Relaxed structures: Pm-3m CsPbF3(110) on Pm-3m SrTiO3(110)

2 cells of CsPbF3(110) on 3 of SrTiO3(110), with [1-10] along [1-11]; the film is strained by −0.5% and −0.5% in the plane and +0.6% along its normal. The learned potential PET-MAD placed the film on the substrate, for up to three pairs of terminations. DFT then relaxed up to 6 Å on each side of the interface, with the rest of the substrate held and the rest of the film rigid, and the same atoms of each slab alone.

The interface (12 Cs, 36 F, 63 O, 12 Pb, 21 Sr and 21 Ti atoms), relaxed in r2SCAN+rVV10:
165
Lattice="3.902 5.5182 0 -7.804 5.5182 0 0 0 51.84" pbc="T T F"
O -5.85 4.438 6.654
O -1.948 4.438 6.654
O 1.954 4.438 6.654
O 0.002 2.602 7.56
O -3.9 8.12 7.56
O 0.002 8.12 7.56
Sr 0.002 0.075 7.736
Ti -1.95 3.034 7.683
Ti 1.952 3.034 7.683
Sr -3.901 5.593 7.736
Sr 0.001 5.593 7.736
Ti -1.95 8.552 7.683
O -5.852 6.721 8.973
O -1.95 6.721 8.973
O 1.952 6.721 8.973
O -1.952 3.964 9.233
O 1.951 3.964 9.233
O -1.952 9.482 9.233
Sr -3.901 2.793 10.506
Sr 0.001 2.793 10.506
O -3.902 5.501 10.468
O 0 5.502 10.468
Ti -5.851 5.583 10.46
Ti -1.949 5.583 10.46
Ti 1.953 5.583 10.46
Sr -3.901 8.312 10.506
O -3.902 11.02 10.468
O -1.951 1.38 11.853
O -5.853 4.139 11.853
O -1.951 4.139 11.853
O 1.951 4.139 11.853
O -5.853 6.898 11.853
O -1.951 6.898 11.853
Sr 0 0 13.232
O -3.902 2.759 13.232
Ti -1.951 2.759 13.232
O 0 2.759 13.232
Ti 1.951 2.759 13.232
Sr -3.902 5.518 13.232
Sr 0 5.518 13.232
O -3.902 8.277 13.232
Ti -1.951 8.277 13.232
O -1.951 1.38 14.612
O -5.853 4.139 14.612
O -1.951 4.139 14.612
O 1.951 4.139 14.612
O -5.853 6.898 14.612
O -1.951 6.898 14.612
O 0 0 15.991
Sr -3.902 2.759 15.991
Sr 0 2.759 15.991
Ti -5.853 5.518 15.991
O -3.902 5.518 15.991
Ti -1.951 5.518 15.991
O 0 5.518 15.991
Ti 1.951 5.518 15.991
Sr -3.902 8.277 15.991
O -1.951 1.38 17.371
O -5.853 4.139 17.371
O -1.951 4.139 17.371
O 1.951 4.139 17.371
O -5.853 6.898 17.371
O -1.951 6.898 17.371
Sr 0 0 18.751
O -3.902 2.759 18.751
Ti -1.951 2.759 18.751
O 0 2.759 18.751
Ti 1.951 2.759 18.751
Sr -3.902 5.518 18.751
Sr 0 5.518 18.751
O -3.902 8.277 18.751
Ti -1.951 8.277 18.751
O -1.936 4.109 20.123
O 1.942 4.149 20.1
O -5.869 6.891 20.148
O -1.941 6.872 20.113
O -1.958 9.626 20.112
O -1.944 1.38 20.189
Sr -3.924 2.775 21.49
Sr 0.024 2.755 21.488
Ti -5.833 5.55 21.524
O -3.896 5.468 21.461
O -0.005 5.498 21.524
Ti 1.945 5.518 21.522
Ti -1.967 5.582 21.474
Sr -3.906 8.291 21.54
O -3.904 10.967 21.545
O 1.887 3.99 22.779
O -1.868 9.553 22.843
O -1.96 4.06 22.871
O -5.836 6.766 22.931
O -1.992 6.795 22.874
O 1.969 6.724 23.057
Sr -7.723 5.531 24.146
Ti -1.944 2.879 24.221
Sr -0.081 5.548 24.16
O -3.903 8.269 24.224
Sr -3.929 5.632 24.272
O 0.028 8.044 24.323
Ti -1.94 8.41 24.337
O -0.028 2.647 24.354
Ti 1.961 2.984 24.373
O 1.97 4.427 25.396
O -5.811 4.187 25.542
F -1.973 6.777 25.565
O -2.104 4.012 25.659
F -5.754 6.991 25.732
Pb -3.639 3.211 27.198
Pb -7.402 5.865 27.5
F -1.992 1.592 27.6
Cs 0.176 4.588 27.721
Cs -3.58 7.49 27.803
F -5.437 5.229 28.329
F -2.577 4.456 28.827
F 0.758 1.986 28.974
F -4.399 10.137 29.244
F -0.755 7.399 29.335
Cs -1.829 1.745 30.694
Pb -1.712 5.821 30.796
Pb -5.623 8.577 30.841
Cs -5.572 4.351 31.006
F 0.397 4.578 31.087
F -3.572 7.28 31.121
F -2.722 4.399 32.485
F -6.624 7.158 32.485
F -0.771 7.159 32.485
F -4.673 9.918 32.485
F -1.746 1.64 34.193
Pb -3.697 3.02 34.193
F -5.648 4.399 34.193
Cs 0.205 4.399 34.193
Pb -7.599 5.779 34.193
Cs -3.697 7.159 34.193
F -2.722 4.399 35.9
F -6.624 7.158 35.9
F -0.771 7.159 35.9
F -4.673 9.918 35.9
Cs -1.746 1.64 37.608
Cs -5.648 4.399 37.608
F 0.205 4.399 37.608
Pb -1.746 5.779 37.608
F -3.697 7.159 37.608
Pb -5.648 8.538 37.608
F -2.722 4.399 39.315
F -6.624 7.158 39.315
F -0.771 7.159 39.315
F -4.673 9.918 39.315
F -1.692 1.714 40.773
F -5.594 4.473 40.773
Pb -3.682 3.046 41.006
Cs 0.207 4.414 40.957
Pb -7.584 5.805 41.006
Cs -3.695 7.173 40.957
F -0.973 6.89 42.506
F -4.875 9.649 42.506
F -2.656 4.487 42.691
F -6.558 7.246 42.691
F 0.4 4.689 44.017
F -3.502 7.448 44.017
Cs -1.661 1.772 44.114
Cs -5.563 4.531 44.114
Pb -1.624 5.971 44.417
Pb -5.525 8.731 44.417
F -0.392 7.704 45.155
F -4.294 10.463 45.155

The strained slab of Pm-3m CsPbF3(110) alone (12 Cs, 36 F and 12 Pb atoms), relaxed in r2SCAN+rVV10:
60
Lattice="3.902 5.5182 0 -7.804 5.5182 0 0 0 32" pbc="T T F"
F -2.328 4.958 6.798
F -6.23 7.716 6.798
Pb -3.555 3.224 7.508
Pb -7.457 5.983 7.508
Cs 0.307 4.545 7.822
Cs -3.595 7.305 7.822
F -1.529 1.952 7.91
F -5.431 4.711 7.91
F -0.693 7.266 9.232
F -4.594 10.025 9.231
F -2.927 4.116 9.422
F -6.829 6.875 9.421
Pb -1.722 5.809 10.91
Pb -5.625 8.568 10.91
Cs -1.738 1.654 10.952
Cs -5.64 4.413 10.952
F 0.278 4.497 11.146
F -3.624 7.255 11.146
F -2.714 4.404 12.581
F -6.616 7.163 12.581
F -0.763 7.163 12.581
F -4.665 9.922 12.581
F -1.739 1.645 14.289
Pb -3.69 3.025 14.289
F -5.641 4.404 14.289
Cs 0.212 4.404 14.289
Pb -7.592 5.784 14.289
Cs -3.69 7.163 14.289
F -2.714 4.404 15.996
F -6.616 7.163 15.996
F -0.763 7.163 15.996
F -4.665 9.922 15.996
Cs -1.739 1.645 17.704
Cs -5.641 4.404 17.704
F 0.212 4.404 17.704
Pb -1.739 5.784 17.704
F -3.69 7.163 17.704
Pb -5.641 8.543 17.704
F -2.714 4.404 19.411
F -6.616 7.163 19.411
F -0.763 7.163 19.411
F -4.665 9.922 19.411
F -1.685 1.719 20.869
F -5.587 4.478 20.869
Pb -3.675 3.051 21.102
Cs 0.215 4.418 21.053
Pb -7.577 5.81 21.102
Cs -3.687 7.178 21.053
F -0.966 6.895 22.602
F -4.868 9.654 22.602
F -2.649 4.492 22.787
F -6.551 7.251 22.787
F 0.407 4.693 24.113
F -3.495 7.452 24.113
Cs -1.654 1.777 24.21
Cs -5.556 4.536 24.21
Pb -1.616 5.976 24.513
Pb -5.518 8.735 24.513
F -0.384 7.709 25.25
F -4.286 10.468 25.25
